Relaxed crystal structures

HoN (Fm-3m), relaxed in r2SCAN:
{"group": "Fm-3m", "cell": {"a": 4.857}, "sites": [["Ho", "4a", 0, 0, 0], ["N", "4b", 0.5, 0.5, 0.5]]}

ZrN (Pm-3m), relaxed in r2SCAN:
{"group": "Pm-3m", "cell": {"a": 2.829}, "sites": [["Zr", "1a", 0, 0, 0], ["N", "1b", 0.5, 0.5, 0.5]]}

ZrN (P4/nmm), relaxed in r2SCAN:
{"group": "P4/nmm", "origin": 1, "cell": {"a": 4.005, "c": 2.849}, "sites": [["Zr", "2c", 0, 0.5, 0.4203], ["N", "2a", 0, 0, 0]]}
